Relaxed structures: Fd-3m ScNi2(100) on P42/mnm SnO2(100)

2 cells of ScNi2(100) on 3 of SnO2(100), with [011] along [010]; the film is strained by −0.6% and −1.7% in the plane and +1.3% along its normal. The learned potential PET-MAD placed the film on the substrate, for up to three pairs of terminations. DFT then relaxed up to 6 Å on each side of the interface, with the rest of the substrate held and the rest of the film rigid, and the same atoms of each slab alone.

The interface (28 Ni, 48 O, 14 Sc and 24 Sn atoms), relaxed in r2SCAN+rVV10:
114
Lattice="0 4.7519 0 -9.6145 0 0 0 0 44.8" pbc="T T F"
O -6.41 1.725 7.25
O -3.206 1.725 7.25
O -0.001 1.725 7.25
Sn -8.013 2.321 8.285
Sn -4.808 2.321 8.285
Sn -1.603 2.321 8.285
O -6.41 3.425 9.144
O -3.205 3.425 9.144
O 0 3.425 9.144
O -8.013 0.973 9.802
O -4.809 0.973 9.802
O -1.604 0.973 9.802
Sn -6.411 0.005 10.687
Sn -3.206 0.005 10.687
Sn -0.001 0.005 10.687
O -8.013 3.822 11.594
O -4.809 3.822 11.594
O -1.604 3.822 11.594
O -6.41 1.451 12.146
O -3.205 1.451 12.146
O 0 1.451 12.146
Sn -8.012 2.376 13.059
Sn -4.807 2.376 13.059
Sn -1.602 2.376 13.059
O -6.41 3.3 13.982
O -3.205 3.3 13.982
O 0 3.3 13.982
O -8.012 0.923 14.511
O -4.807 0.923 14.511
O -1.602 0.923 14.511
Sn -6.41 0 15.434
Sn -3.205 0 15.434
Sn 0 0 15.434
O -8.012 3.828 16.358
O -4.807 3.828 16.358
O -1.602 3.828 16.358
O -6.41 1.452 16.887
O -3.205 1.452 16.887
O 0 1.452 16.887
Sn -8.012 2.376 17.811
Sn -4.807 2.376 17.811
Sn -1.602 2.376 17.811
O -6.41 3.3 18.734
O -3.205 3.3 18.734
O 0 3.3 18.734
O -8.012 0.923 19.263
O -4.807 0.923 19.263
O -1.602 0.923 19.263
Sn -6.41 0 20.186
Sn -3.205 0 20.186
Sn 0 0 20.186
O -8.029 3.874 21.183
O -4.79 3.875 21.184
O -1.603 3.878 21.184
O -9.596 1.526 21.588
O -6.411 1.509 21.568
O -3.225 1.526 21.589
Sn -1.603 2.352 22.52
Sn -7.987 2.353 22.563
Sn -4.835 2.352 22.563
O -6.411 3.21 23.568
O -1.603 0.642 23.651
O -7.967 0.722 23.839
O -4.855 0.721 23.84
O -3.187 3.018 23.785
O -0.021 3.02 23.783
Sn -3.2 0.066 24.802
Sn -0.006 0.067 24.804
Sn -6.412 4.697 25.052
O -7.66 3.099 26.058
O -5.17 3.096 26.058
Sc -9.305 2.326 26.614
Sc -3.523 2.325 26.605
O -1.607 3.1 26.729
Ni -7.68 0.016 27.352
Ni -5.155 0.019 27.353
Ni -2.766 0.004 27.446
Ni -0.455 4.751 27.44
Sc -6.414 2.362 27.572
Sc -1.613 2.412 28.669
Ni -8.824 1.237 29.094
Ni -4.016 1.24 29.094
Ni -8.808 3.628 29.182
Ni -4.032 3.63 29.183
Sc -6.42 0.043 29.743
Sc -1.612 0.033 30.131
Ni -7.603 2.394 30.837
Ni -5.238 2.395 30.836
Ni -2.858 2.391 30.927
Ni -0.367 2.39 30.927
Sc -8.719 0.022 31.701
Sc -4.122 0.023 31.699
Ni -6.42 1.205 32.593
Ni -1.613 1.205 32.593
Ni -6.42 3.581 32.596
Ni -1.613 3.581 32.596
Sc -8.822 2.395 33.473
Sc -4.015 2.395 33.473
Ni -7.613 0.019 34.31
Ni -5.227 0.02 34.308
Ni -2.805 0.019 34.31
Ni -0.42 0.02 34.308
Sc -6.418 2.395 35.203
Sc -1.611 2.395 35.203
Ni -8.823 1.204 35.98
Ni -4.016 1.204 35.98
Ni -8.822 3.585 35.98
Ni -4.015 3.585 35.98
Sc -6.416 0.018 37.031
Sc -1.609 0.018 37.031
Ni -7.575 2.394 37.575
Ni -5.249 2.395 37.582
Ni -2.768 2.394 37.575
Ni -0.442 2.395 37.582

The strained slab of Fd-3m ScNi2(100) alone (28 Ni and 14 Sc atoms), relaxed in r2SCAN+rVV10:
42
Lattice="0 4.7519 0 -9.6145 0 0 0 0 24" pbc="T T F"
Sc -8.83 2.377 6.53
Sc -4.023 2.377 6.53
Ni -7.575 0.003 7.34
Ni -5.278 0.003 7.339
Ni -2.768 0.003 7.34
Ni -0.471 0.003 7.339
Sc -6.426 2.379 8.274
Sc -1.619 2.379 8.274
Ni -8.83 1.194 8.991
Ni -4.023 1.194 8.991
Ni -8.831 3.563 8.991
Ni -4.023 3.563 8.991
Sc -6.428 0.003 9.929
Sc -1.62 0.003 9.929
Ni -7.637 2.379 10.758
Ni -5.217 2.379 10.759
Ni -2.83 2.379 10.758
Ni -0.41 2.379 10.759
Sc -8.831 0.003 11.613
Sc -4.024 0.003 11.613
Ni -6.427 1.189 12.476
Ni -1.62 1.189 12.476
Ni -6.427 3.565 12.479
Ni -1.62 3.565 12.479
Sc -8.83 2.379 13.356
Sc -4.022 2.379 13.356
Ni -7.62 0.004 14.193
Ni -5.234 0.004 14.191
Ni -2.812 0.004 14.193
Ni -0.427 0.004 14.191
Sc -6.425 2.379 15.086
Sc -1.618 2.379 15.086
Ni -8.83 1.188 15.863
Ni -4.023 1.188 15.863
Ni -8.829 3.569 15.863
Ni -4.022 3.569 15.863
Sc -6.423 0.002 16.913
Sc -1.616 0.002 16.913
Ni -7.582 2.378 17.458
Ni -5.256 2.379 17.465
Ni -2.775 2.378 17.458
Ni -0.449 2.379 17.465

The interface (28 Ni, 48 O, 14 Sc and 24 Sn atoms), relaxed in r2SCAN+rVV10:
114
Lattice="0 4.7519 0 -9.6145 0 0 0 0 44.8" pbc="T T F"
O -6.41 1.725 6.917
O -3.206 1.725 6.917
O -0.001 1.725 6.917
Sn -8.013 2.321 7.952
Sn -4.808 2.321 7.952
Sn -1.603 2.321 7.952
O -6.41 3.425 8.811
O -3.205 3.425 8.811
O 0 3.425 8.811
O -8.013 0.973 9.469
O -4.809 0.973 9.469
O -1.604 0.973 9.469
Sn -6.411 0.005 10.354
Sn -3.206 0.005 10.354
Sn -0.001 0.005 10.354
O -8.013 3.822 11.261
O -4.809 3.822 11.261
O -1.604 3.822 11.261
O -6.41 1.451 11.813
O -3.205 1.451 11.813
O 0 1.451 11.813
Sn -8.012 2.376 12.725
Sn -4.807 2.376 12.725
Sn -1.602 2.376 12.725
O -6.41 3.3 13.649
O -3.205 3.3 13.649
O 0 3.3 13.649
O -8.012 0.923 14.178
O -4.807 0.923 14.178
O -1.602 0.923 14.178
Sn -6.41 0 15.101
Sn -3.205 0 15.101
Sn 0 0 15.101
O -8.012 3.828 16.025
O -4.807 3.828 16.025
O -1.602 3.828 16.025
O -6.41 1.452 16.554
O -3.205 1.452 16.554
O 0 1.452 16.554
Sn -8.012 2.376 17.477
Sn -4.807 2.376 17.477
Sn -1.602 2.376 17.477
O -6.41 3.3 18.401
O -3.205 3.3 18.401
O 0 3.3 18.401
O -8.012 0.923 18.93
O -4.807 0.923 18.93
O -1.602 0.923 18.93
Sn -6.41 0 19.853
Sn -3.205 0 19.853
Sn 0 0 19.853
O -8.018 3.85 20.814
O -4.801 3.85 20.814
O -1.602 3.857 20.783
O -9.572 1.505 21.242
O -3.248 1.505 21.242
O -6.41 1.472 21.287
Sn -1.603 2.363 22.138
Sn -7.986 2.362 22.255
Sn -4.834 2.362 22.256
O -6.41 3.269 23.211
O -1.603 0.73 23.301
O -3.184 3.146 23.261
O -0.021 3.147 23.261
O -7.975 0.796 23.652
O -4.844 0.796 23.652
Sn -3.172 0.051 24.483
Sn -0.032 0.051 24.483
Sn -6.41 4.676 24.83
O -7.788 3.268 25.617
O -5.034 3.268 25.617
Ni -1.601 0.606 26.295
Ni -6.41 1.996 26.323
Sc -9.124 2.59 26.842
Sc -3.7 2.589 26.842
O -1.605 2.428 26.895
Ni -7.605 0.387 27.892
Ni -5.214 0.388 27.893
Ni -2.786 0.16 28.212
Ni -0.417 0.162 28.214
Sc -6.412 2.638 28.744
Sc -1.605 2.577 28.958
Ni -8.771 1.383 29.728
Ni -4.046 1.382 29.728
Ni -8.71 3.758 29.672
Ni -4.11 3.759 29.671
Sc -6.409 0.233 30.515
Sc -1.601 0.204 30.626
Ni -7.605 2.595 31.446
Ni -5.216 2.595 31.439
Ni -2.829 2.604 31.438
Ni -0.378 2.602 31.433
Sc -8.812 0.217 32.294
Sc -4.004 0.217 32.294
Ni -6.409 3.786 33.148
Ni -1.602 3.786 33.148
Ni -6.409 1.4 33.152
Ni -1.602 1.4 33.152
Sc -8.834 2.593 34.01
Sc -4.027 2.593 34.01
Ni -7.605 0.216 34.894
Ni -5.198 0.216 34.889
Ni -2.797 0.216 34.894
Ni -0.391 0.216 34.889
Sc -6.469 2.59 35.675
Sc -1.662 2.59 35.675
Ni -8.814 1.426 36.576
Ni -4.007 1.426 36.576
Ni -8.816 3.753 36.574
Ni -4.009 3.753 36.574
Sc -6.504 0.213 37.47
Sc -1.696 0.213 37.47
Ni -5.578 2.588 37.917
Ni -0.771 2.588 37.917

The strained slab of Fd-3m ScNi2(100) alone (28 Ni and 14 Sc atoms), relaxed in r2SCAN+rVV10:
42
Lattice="0 4.7519 0 -9.6145 0 0 0 0 25.6" pbc="T T F"
Ni -6.406 1.775 7.168
Ni -1.599 1.775 7.168
Sc -8.811 2.731 7.604
Sc -4.004 2.73 7.605
Ni -7.574 0.241 8.505
Ni -5.243 0.238 8.506
Ni -2.767 0.24 8.505
Ni -0.436 0.238 8.506
Sc -6.409 2.67 9.416
Sc -1.601 2.67 9.416
Ni -8.814 1.425 10.179
Ni -4.006 1.425 10.179
Ni -8.812 3.814 10.19
Ni -4.005 3.814 10.189
Sc -6.411 0.266 11.121
Sc -1.604 0.266 11.122
Ni -7.622 2.615 11.941
Ni -5.2 2.615 11.937
Ni -2.815 2.615 11.941
Ni -0.393 2.615 11.937
Sc -8.815 0.235 12.798
Sc -4.007 0.235 12.798
Ni -6.412 1.418 13.656
Ni -1.605 1.418 13.656
Ni -6.412 3.805 13.652
Ni -1.605 3.805 13.652
Sc -8.837 2.611 14.514
Sc -4.03 2.611 14.514
Ni -7.608 0.234 15.398
Ni -5.201 0.234 15.393
Ni -2.8 0.234 15.398
Ni -0.394 0.234 15.393
Sc -6.472 2.608 16.179
Sc -1.665 2.608 16.179
Ni -8.817 1.444 17.08
Ni -4.01 1.444 17.08
Ni -8.819 3.771 17.078
Ni -4.011 3.771 17.078
Sc -6.507 0.232 17.974
Sc -1.699 0.232 17.974
Ni -5.581 2.606 18.421
Ni -0.773 2.606 18.421

The interface (28 Ni, 48 O, 14 Sc and 24 Sn atoms), relaxed in r2SCAN+rVV10:
114
Lattice="0 4.7519 0 -9.6145 0 0 0 0 44.8" pbc="T T F"
O -6.41 1.725 7.054
O -3.206 1.725 7.054
O -0.001 1.725 7.054
Sn -8.013 2.321 8.088
Sn -4.808 2.321 8.088
Sn -1.603 2.321 8.088
O -6.41 3.425 8.947
O -3.205 3.425 8.947
O 0 3.425 8.947
O -8.013 0.973 9.605
O -4.809 0.973 9.605
O -1.604 0.973 9.605
Sn -6.411 0.005 10.49
Sn -3.206 0.005 10.49
Sn -0.001 0.005 10.49
O -8.013 3.822 11.397
O -4.809 3.822 11.397
O -1.604 3.822 11.397
O -6.41 1.451 11.949
O -3.205 1.451 11.949
O 0 1.451 11.949
Sn -8.012 2.376 12.862
Sn -4.807 2.376 12.862
Sn -1.602 2.376 12.862
O -6.41 3.3 13.785
O -3.205 3.3 13.785
O 0 3.3 13.785
O -8.012 0.923 14.314
O -4.807 0.923 14.314
O -1.602 0.923 14.314
Sn -6.41 0 15.238
Sn -3.205 0 15.238
Sn 0 0 15.238
O -8.012 3.828 16.161
O -4.807 3.828 16.161
O -1.602 3.828 16.161
O -6.41 1.452 16.69
O -3.205 1.452 16.69
O 0 1.452 16.69
Sn -8.012 2.376 17.613
Sn -4.807 2.376 17.613
Sn -1.602 2.376 17.613
O -6.41 3.3 18.537
O -3.205 3.3 18.537
O 0 3.3 18.537
O -8.012 0.923 19.066
O -4.807 0.923 19.066
O -1.602 0.923 19.066
Sn -6.41 0 19.989
Sn -3.205 0 19.989
Sn 0 0 19.989
O -8.007 3.843 20.912
O -4.807 3.838 20.943
O -1.607 3.843 20.912
O 0.001 1.44 21.438
O -6.405 1.491 21.4
O -3.208 1.491 21.4
Sn -7.993 2.375 22.328
Sn -1.62 2.375 22.328
Sn -4.806 2.358 22.406
O 0.001 3.279 23.214
O -6.426 3.233 23.379
O -3.187 3.233 23.379
O -4.806 0.762 23.681
O -7.978 0.876 23.742
O -1.635 0.876 23.741
Sn -9.613 0.026 24.575
Sn -6.439 4.738 24.804
Sn -3.174 4.738 24.803
O -8.237 3.601 25.719
O -1.373 3.6 25.72
O -4.804 2.813 25.889
Ni -8.376 1.75 26.719
Ni -1.23 1.75 26.719
Ni -6.022 1.659 26.797
Ni -3.585 1.659 26.797
Sc -9.611 4.015 27.224
Sc -4.803 4.107 27.355
Ni -7.249 0.45 28.437
Ni -2.357 0.45 28.437
Ni -7.172 2.809 28.545
Ni -2.434 2.809 28.545
Sc -9.61 1.637 29.119
Sc -4.803 1.678 29.266
Ni -6.003 4.073 30.149
Ni -3.603 4.073 30.15
Ni -8.42 4.039 30.151
Ni -1.186 4.038 30.151
Sc -7.24 1.659 30.956
Sc -2.366 1.659 30.956
Ni -9.61 0.479 31.861
Ni -4.803 0.478 31.875
Ni -9.61 2.849 31.867
Ni -4.803 2.844 31.853
Sc -7.205 4.04 32.713
Sc -2.398 4.04 32.713
Ni -8.403 1.665 33.585
Ni -6.01 1.666 33.586
Ni -3.595 1.665 33.585
Ni -1.203 1.666 33.586
Sc -9.608 4.042 34.394
Sc -4.801 4.042 34.394
Ni -7.206 0.478 35.339
Ni -2.399 0.478 35.339
Ni -7.206 2.848 35.342
Ni -2.399 2.848 35.342
Sc -9.606 1.665 36.069
Sc -4.799 1.665 36.069
Ni -8.454 4.042 36.99
Ni -5.957 4.042 36.987
Ni -3.647 4.042 36.99
Ni -1.15 4.042 36.987
Sc -7.202 1.662 37.808
Sc -2.395 1.662 37.808

The strained slab of Fd-3m ScNi2(100) alone (28 Ni and 14 Sc atoms), relaxed in r2SCAN+rVV10:
42
Lattice="0 4.7519 0 -9.6145 0 0 0 0 24" pbc="T T F"
Ni -8.433 1.669 6.515
Ni -5.97 1.669 6.518
Ni -3.625 1.669 6.515
Ni -1.163 1.669 6.518
Sc -9.607 4.045 7.052
Sc -4.798 4.045 7.052
Ni -7.204 0.485 8.114
Ni -2.396 0.485 8.114
Ni -7.203 2.852 8.114
Ni -2.396 2.852 8.114
Sc -9.607 1.669 8.903
Sc -4.8 1.669 8.904
Ni -8.397 4.045 9.79
Ni -6.01 4.045 9.79
Ni -3.59 4.045 9.79
Ni -1.202 4.045 9.789
Sc -7.203 1.668 10.673
Sc -2.396 1.668 10.672
Ni -9.607 0.479 11.511
Ni -4.8 0.479 11.511
Ni -9.607 2.859 11.511
Ni -4.8 2.859 11.511
Sc -7.202 4.044 12.372
Sc -2.395 4.044 12.372
Ni -8.399 1.669 13.244
Ni -6.007 1.67 13.245
Ni -3.592 1.669 13.244
Ni -1.2 1.67 13.245
Sc -9.605 4.045 14.053
Sc -4.798 4.045 14.053
Ni -7.203 0.482 14.997
Ni -2.396 0.482 14.997
Ni -7.203 2.852 15
Ni -2.396 2.852 15
Sc -9.602 1.669 15.728
Sc -4.795 1.669 15.728
Ni -8.451 4.046 16.649
Ni -5.954 4.046 16.645
Ni -3.643 4.046 16.649
Ni -1.147 4.046 16.645
Sc -7.199 1.666 17.467
Sc -2.392 1.666 17.467
